Relaxed structures from a DFT study of perovskite SrTiO3 with 1 Zr for Ti in 4 formula units; (001) film clamped to the lattice of LaNiO3

They can include metastable forms, forms that only their symmetry keeps from distorting, and reference structures, such as a clean host or a free molecule. Many lattices were held, and may come from another functional. Learned potentials proposed many of the starting structures, and made any amorphous part.

A crystal, started in the perovskite structure (Sr4Ti3ZrO12), relaxed in PBEsol while clamped as a (001) film:
{"group": "P4", "cell": {"a": 5.368, "c": 8.225}, "sites": [["O", "1a", 0, 0, 0.0078], ["O", "1a", 0, 0, 0.4925], ["O", "1b", 0.5, 0.5, 0.0091], ["O", "1b", 0.5, 0.5, 0.5017], ["O", "4d", 0.1959, 0.3227, 0.7523], ["O", "4d", 0.2156, 0.7155, 0.2514], ["Sr", "2c", 0, 0.5, 0.0025], ["Sr", "2c", 0, 0.5, 0.4855], ["Ti", "1a", 0, 0, 0.2448], ["Ti", "1b", 0.5, 0.5, 0.2321], ["Ti", "1b", 0.5, 0.5, 0.7275], ["Zr", "1a", 0, 0, 0.745]]}

A crystal, started in the perovskite structure (Sr4Ti3ZrO12), relaxed in r2SCAN+rVV10 while clamped as a (001) film:
{"group": "P4", "cell": {"a": 5.382, "c": 8.228}, "sites": [["O", "1a", 0, 0, 0.008], ["O", "1a", 0, 0, 0.4921], ["O", "1b", 0.5, 0.5, 0.0091], ["O", "1b", 0.5, 0.5, 0.5018], ["O", "4d", 0.1976, 0.3212, 0.7519], ["O", "4d", 0.2199, 0.7197, 0.2512], ["Sr", "2c", 0, 0.5, 0.0029], ["Sr", "2c", 0, 0.5, 0.4852], ["Ti", "1a", 0, 0, 0.2454], ["Ti", "1b", 0.5, 0.5, 0.2325], ["Ti", "1b", 0.5, 0.5, 0.7282], ["Zr", "1a", 0, 0, 0.7455]]}

A crystal, started in the perovskite structure (Sr4Ti3ZrO12), relaxed in LDA while clamped as a (001) film:
{"group": "P4", "cell": {"a": 5.316, "c": 8.143}, "sites": [["O", "1a", 0, 0, 0.0075], ["O", "1a", 0, 0, 0.4918], ["O", "1b", 0.5, 0.5, 0.0073], ["O", "1b", 0.5, 0.5, 0.5004], ["O", "4d", 0.1933, 0.3257, 0.7518], ["O", "4d", 0.2134, 0.7131, 0.2511], ["Sr", "2c", 0, 0.5, 0.0034], ["Sr", "2c", 0, 0.5, 0.4861], ["Ti", "1a", 0, 0, 0.2459], ["Ti", "1b", 0.5, 0.5, 0.233], ["Ti", "1b", 0.5, 0.5, 0.7289], ["Zr", "1a", 0, 0, 0.7459]]}
